Relaxed structures: monolayer ZrSe3 on Pd(110)

The learned potential PET-MAD placed the sheet on the contact. DFT then relaxed the sheet and the contact's outer planes.

The sheet on a slab of the contact (Pd12Se6Zr2), relaxed in r2SCAN+rVV10:
20
Lattice="3.7611 0 0 0 5.4483 0 0 0 28.9511" pbc="T T F"
Pd 1.881 1.362 7.067
Pd 1.881 4.086 7.067
Pd 0 0 8.406
Pd 0 2.724 8.406
Pd 1.881 1.362 9.848
Pd 1.881 4.086 9.848
Pd 0 0 11.269
Pd 0 2.724 11.269
Pd 1.881 1.361 12.685
Pd 1.881 4.085 12.678
Pd 0 2.742 14.169
Pd 0 5.428 14.169
Se 1.88 0.046 15.805
Se 1.88 2.672 15.805
Zr 0 4.082 17.24
Se 0 1.358 18.279
Se 1.881 4.082 19.256
Zr 1.881 1.357 20.259
Se 0 0.174 21.871
Se 0 2.538 21.874

The sheet on a slab of the contact (Pd14Se6Zr2), relaxed in r2SCAN+rVV10:
22
Lattice="3.7611 0 0 0 5.4483 0 0 0 30.3836" pbc="T T F"
Pd 0 0 7.06
Pd 0 2.724 7.06
Pd 1.881 1.362 8.407
Pd 1.881 4.086 8.407
Pd 0 0 9.845
Pd 0 2.724 9.845
Pd 1.881 1.362 11.268
Pd 1.881 4.086 11.268
Pd 0 0 12.696
Pd 0 2.724 12.696
Pd 1.88 1.361 14.104
Pd 1.881 4.085 14.109
Pd 0 0.016 15.613
Pd 0 2.701 15.613
Se 1.88 2.767 17.238
Se 1.88 5.393 17.238
Zr 0 1.356 18.676
Se 3.761 4.079 19.713
Se 1.88 1.354 20.691
Zr 1.88 4.079 21.693
Se 3.761 2.895 23.304
Se 3.761 5.26 23.306
